Relaxed surfaces of Zr6C2N (P42/mnm)

Miller indices refer to the conventional cell with roughly a = 5.5 Å, c = 10.1 Å. A slab's termination, or an adsorbate's site, needn't be the most stable one. Unless it was free, the lattice is the bulk crystal's, which may come from another functional.

A (212) slab (20 C, 10 N and 60 Zr atoms), relaxed in r2SCAN with the first 35 atoms held:
90
Lattice="11.497 0 0 -2.6058 11.9584 0 0 0 25.9313" pbc="T T F"
Zr 1.472 6.078 10.939
Zr 2.745 9.102 11.017
N 0.537 1.37 11.084
Zr 7.22 5.596 11.151
Zr 8.493 8.62 11.229
C 9.242 4.519 11.447
Zr 10.047 0.431 11.694
Zr -0.237 3.434 11.738
C 6.472 7.673 11.822
Zr 5.511 2.962 11.946
Zr 1.693 11.907 11.906
N 3.68 10.823 12.185
Zr 4.454 6.725 12.425
C 3.493 2.014 12.549
Zr 5.667 9.738 12.465
Zr -1.295 6.254 12.633
Zr -0.082 9.256 12.677
C 0.723 5.168 12.924
Zr 1.472 1.068 13.142
Zr 2.745 4.091 13.22
N 9.428 8.318 13.287
Zr 7.22 0.585 13.354
Zr 8.493 3.609 13.432
C 6.636 11.467 13.651
Zr 7.441 7.379 13.897
Zr 8.654 10.382 13.941
C 6.472 2.663 14.025
Zr 1.693 6.897 14.109
Zr 2.906 9.91 14.149
N 3.68 5.812 14.389
Zr 4.454 1.715 14.628
Zr 5.667 4.728 14.668
Zr 10.202 1.243 14.836
C 0.888 8.962 14.752
Zr -0.082 4.246 14.88
Zr 4.586 10.023 7.565
Zr 8.007 1.045 7.676
N 6.4 8.989 7.964
C 6.126 0.04 8.122
Zr 7.136 4.588 8.188
Zr 8.145 7.848 8.171
Zr 1.542 4.349 8.254
Zr 2.445 7.339 8.382
C 3.382 3.335 8.657
Zr 1.646 10.972 8.792
Zr 5.328 2.119 8.862
N 0.56 6.342 8.86
Zr 7.276 10.667 9.012
Zr 11.065 1.774 9.138
C 9.264 9.444 9.156
Zr 10.089 5.33 9.491
C 9.111 0.801 9.582
Zr -0.264 8.351 9.578
Zr 4.319 4.991 9.747
Zr 5.506 8.002 9.773
N 6.272 3.848 10.001
Zr 8.25 2.776 10.325
C 3.488 7.05 10.312
Zr 4.475 11.701 10.267
Zr -1.327 11.218 10.429
Zr 2.536 2.298 10.455
C 0.693 10.151 10.665
C 0.734 0.145 15.162
Zr -1.135 8.009 15.357
Zr 0.154 11.048 15.423
N 9.386 3.253 15.52
Zr 4.65 7.497 15.544
Zr 5.876 10.541 15.561
C 6.678 6.459 15.867
Zr 8.697 5.344 16.084
Zr 7.284 2.479 16.199
Zr 1.65 1.897 16.274
Zr 2.941 4.828 16.29
C 3.847 9.476 16.274
N 3.662 0.78 16.6
C 5.049 3.681 16.588
Zr 1.87 8.529 16.72
Zr 3.065 11.565 16.745
C 0.902 3.926 17.013
Zr 7.654 8.185 17.005
Zr 8.618 11.274 16.992
C 9.587 7.007 17.201
Zr 10.418 2.962 17.438
Zr 5.962 5.42 17.604
Zr -0.071 5.923 17.598
N 6.809 10.239 17.691
Zr 4.533 2.15 17.934
C 6.455 1.261 17.961
Zr 4.985 9.3 18.147
Zr 8.369 0.288 18.234

A (211) slab (20 C, 10 N and 60 Zr atoms), relaxed in r2SCAN:
90
Lattice="11.497 0 0 5.2115 11.0739 0 0 0 26.6161" pbc="T T F"
Zr 7.874 5.918 7.718
Zr 10.326 7.822 7.687
C 8.712 3.944 7.867
Zr 9.421 1.916 7.972
Zr 11.725 10.967 8.106
Zr 13.339 6.507 8.412
N 11.422 2.557 8.502
Zr 10.694 4.683 8.528
N 8.383 8.01 8.513
Zr 0.824 0.576 8.653
Zr 14.556 9.65 8.728
C 5.117 9.8 9.032
Zr 4.867 5.093 9.211
C 2.915 1.126 9.261
Zr 2.008 3.312 9.289
C 11.348 6.77 9.32
Zr 9.035 10.083 9.387
Zr 6.366 8.166 9.534
Zr 7.796 3.717 9.932
Zr 4.923 1.934 10.093
C 2.811 5.385 10.054
C 11.07 10.896 10.137
Zr 12.017 8.774 10.237
Zr 9.277 6.971 10.399
Zr 7.972 0.6 10.784
Zr 10.779 2.399 10.771
N 5.728 3.99 10.867
N 14.101 9.564 10.903
Zr 14.977 7.401 10.98
Zr 12.229 5.64 11.141
Zr 16.191 10.278 11.42
Zr 2.236 0.969 11.501
C 5.584 8.188 11.715
C 8.678 2.625 11.756
Zr 6.456 6.011 11.8
Zr 3.688 4.274 11.913
Zr 10.382 10.701 12.325
Zr 7.648 8.889 12.445
C 11.662 1.221 12.539
Zr 9.449 4.648 12.62
C 8.543 6.771 12.554
Zr 6.597 2.897 12.696
Zr 13.402 9.355 13.101
N 11.497 5.411 13.308
Zr 10.627 7.514 13.258
N 8.354 10.948 13.308
Zr 12.367 3.307 13.358
Zr 9.592 1.467 13.515
Zr 4.9 7.924 13.92
Zr 13.545 6.173 13.997
C 2.954 4.051 14.062
C 11.332 9.6 14.077
Zr 3.849 1.932 14.171
Zr 1.115 0.12 14.291
Zr 7.809 6.547 14.703
Zr 5.041 4.811 14.816
C 5.913 2.633 14.901
C 14.316 8.197 14.86
Zr 9.261 9.852 15.115
Zr 6.804 0.543 15.196
Zr 10.766 5.181 15.475
Zr 8.017 3.42 15.636
N 8.893 1.257 15.713
N 5.769 6.832 15.749
Zr 12.215 8.422 15.845
Zr 15.022 10.221 15.832
Zr 2.22 3.85 16.217
Zr 10.977 2.047 16.379
Zr 6.574 8.888 16.523
C 5.638 11 16.479
C 8.686 5.436 16.562
Zr 3.701 7.104 16.684
Zr 5.131 2.655 17.082
Zr 2.462 0.738 17.229
C 11.646 4.051 17.296
Zr 9.489 7.509 17.327
Zr 6.63 5.728 17.405
C 8.582 9.696 17.356
C 6.38 1.021 17.584
Zr 8.438 1.171 17.888
Zr 10.673 10.245 17.963
N 3.114 2.812 18.104
Zr 12.3 6.138 18.088
N 11.572 8.264 18.114
Zr 9.655 4.314 18.204
Zr 16.48 10.928 18.51
Zr 13.573 8.905 18.644
C 14.282 6.877 18.749
Zr 12.668 2.999 18.929
Zr 3.623 4.903 18.898

A (214) slab (24 C, 12 N and 72 Zr atoms), relaxed in r2SCAN with the first 42 atoms held:
108
Lattice="12.239 0 0 4.8956 14.0744 0 0 0 25.9943" pbc="T T F"
Zr 9.061 1.807 11.029
Zr 16.169 13.457 11.017
C 4.896 1.963 11.237
Zr 12.969 2.166 11.401
Zr 10.749 4.537 11.461
C 6.119 13.988 11.519
Zr 8.826 9.368 11.57
Zr 6.616 11.735 11.626
N 14.687 11.92 11.818
Zr 10.518 12.105 12.009
Zr 3.413 0.398 12.065
C 11.015 9.852 12.116
Zr 13.729 5.228 12.174
Zr 11.509 7.599 12.234
C 7.343 7.802 12.398
Zr 3.178 7.959 12.606
Zr 13.204 10.383 12.618
N 3.672 5.734 12.697
Zr 6.378 1.086 12.775
Zr 4.166 3.51 12.787
C 12.239 3.666 12.996
Zr 8.073 3.869 13.159
Zr 5.853 6.24 13.219
C 8.567 1.616 13.277
Zr 3.93 11.07 13.328
Zr 13.96 13.438 13.385
N 9.791 13.623 13.576
Zr 10.757 2.101 13.824
Zr 5.623 13.808 13.767
Zr 8.834 6.931 13.933
C 6.119 11.555 13.875
Zr 6.614 9.302 13.993
C 14.687 9.505 14.156
Zr 10.521 9.662 14.364
Zr 8.309 12.086 14.377
Zr 1.482 2.788 14.534
Zr 11.509 5.212 14.546
N 11.015 7.437 14.455
C 7.343 5.369 14.754
Zr 3.178 5.572 14.917
C 3.672 3.319 15.035
Zr 13.197 7.943 14.977
Zr 13.764 9.846 7.719
C 3.667 10.516 7.967
Zr 15.48 12.722 8.071
Zr 6.406 5.735 8.189
Zr 4.214 8.384 8.229
N 12.273 8.585 8.533
C 8.599 6.443 8.574
Zr 7.973 8.623 8.624
Zr 5.802 10.993 8.67
Zr 11.314 1.758 8.827
Zr 9.095 4.331 8.809
C 4.994 4.332 9.041
Zr 10.766 7.049 9.113
N 1.259 2.337 9.163
Zr 12.909 4.474 9.21
Zr 1.652 0.116 9.304
C 9.813 0.251 9.44
Zr 8.833 11.767 9.398
Zr 5.64 0.441 9.743
Zr 3.416 2.836 9.718
C 10.998 12.361 9.733
Zr 13.737 7.697 9.903
Zr 11.447 10.08 9.885
N 7.344 10.218 10.077
Zr 13.217 12.74 10.245
Zr 15.422 10.42 10.303
C 3.698 8.099 10.37
Zr 6.4 3.56 10.531
Zr 4.148 5.87 10.471
C 12.21 6.11 10.588
N 8.599 4.032 10.935
Zr 8.068 6.307 10.886
Zr 5.867 8.686 10.865
Zr 4.185 1.036 15.093
Zr 11.27 12.777 15.082
N 12.282 1.23 15.353
Zr 8.106 1.443 15.52
Zr 5.856 3.78 15.464
C 13.436 13.285 15.618
Zr 13.965 10.998 15.68
Zr 3.927 8.673 15.766
C 9.781 11.231 15.92
Zr 15.643 13.765 16.049
Zr 5.651 11.327 16.114
Zr 6.635 6.969 16.156
N 6.115 9.086 16.223
Zr 8.81 4.428 16.263
C 14.672 7.098 16.571
Zr 8.285 9.681 16.634
Zr 10.545 7.202 16.701
Zr 1.518 0.346 16.797
Zr 11.587 2.808 16.825
C 10.999 4.905 16.812
N 7.257 2.973 16.883
Zr 3.184 3.018 17.202
Zr 13.193 5.535 17.161
C 3.695 0.9 17.401
Zr 11.31 10.399 17.354
Zr 9.172 12.832 17.411
C 4.852 12.897 17.472
Zr 5.908 1.625 17.733
Zr 12.938 13.007 17.744
C 9.86 8.907 17.798
Zr 13.933 8.747 17.864
N 13.449 10.911 17.972
Zr 15.594 11.549 18.274

A (104) slab (20 C, 10 N and 60 Zr atoms), relaxed in r2SCAN:
90
Lattice="5.4734 0 0 0 24.1155 0 0 0 27.4164" pbc="T T F"
Zr 3.803 21.937 7.799
Zr 4.458 0.952 8.164
C 0.058 20.813 8.317
Zr 3.736 4.103 8.494
N 2.813 23.738 8.646
C 0.029 2.805 8.941
Zr 4.444 7.296 8.891
Zr 1.553 19.391 8.901
Zr 3.786 10.485 9.227
C 2.712 5.979 9.273
Zr 1.07 22.474 9.349
Zr 1.764 1.426 9.612
Zr 4.417 13.699 9.557
N 5.462 9.13 9.678
Zr 3.935 17.028 9.927
Zr 0.974 4.625 9.993
C 2.718 12.327 9.984
Zr 4.401 20.249 10.25
Zr 1.734 7.799 10.3
C 0.001 15.513 10.388
Zr 1 10.922 10.65
N 2.7 18.775 10.741
Zr 3.824 23.416 10.687
Zr 4.413 2.459 11.017
Zr 1.712 14.123 11.069
C 0.017 22.003 11.346
Zr 3.788 5.615 11.354
Zr 1.04 17.338 11.437
C 2.717 1.069 11.682
Zr 4.387 8.793 11.699
Zr 1.666 20.51 11.897
N 0.007 4.237 12.011
Zr 3.816 12.005 12.05
C 2.685 7.41 12.367
Zr 4.366 15.221 12.405
Zr 1.078 23.748 12.393
Zr 1.667 2.826 12.696
C 0.027 10.586 12.703
Zr 3.81 18.415 12.792
Zr 1.035 5.988 13.023
N 2.71 13.79 13.065
Zr 4.389 21.652 13.322
Zr 1.671 9.183 13.418
C 0.006 17.009 13.495
Zr 3.815 0.733 13.69
Zr 1.079 12.349 13.727
C 2.742 20.188 13.922
Zr 4.408 3.899 13.998
Zr 1.652 15.545 14.095
Zr 3.771 7.094 14.393
N 5.447 23.407 14.352
Zr 1.073 18.782 14.624
C 2.764 2.496 14.713
Zr 4.404 10.256 14.72
C 5.422 5.672 15.05
Zr 3.815 13.449 15.024
Zr 1.629 21.977 15.011
Zr 1.079 1.077 15.367
N 2.743 8.845 15.406
Zr 4.403 16.687 15.519
Zr 1.65 4.289 15.717
C 5.454 12.013 15.735
Zr 3.777 19.86 15.98
Zr 1.051 7.467 16.063
C 2.754 15.194 16.071
Zr 4.449 23.074 16.348
Zr 1.676 10.622 16.399
Zr 1.087 13.781 16.729
N 5.436 18.422 16.675
Zr 3.737 2.16 16.766
C 2.738 21.684 17.028
Zr 4.471 5.283 17.116
Zr 1.664 16.948 17.166
C 5.455 0.755 17.433
Zr 3.71 8.457 17.423
Zr 1.198 20.169 17.489
N 2.725 3.952 17.738
Zr 4.5 11.655 17.805
Zr 1.681 23.498 17.86
C 5.448 7.103 18.144
Zr 3.806 14.723 18.067
Zr 1.05 2.597 18.19
Zr 1.707 5.786 18.525
C 2.766 10.277 18.475
Zr 4.289 17.806 18.516
N 0.076 13.459 18.77
Zr 0.999 8.979 18.922
C 2.795 16.384 19.099
Zr 1.722 12.129 19.252
Zr 1.066 15.261 19.617
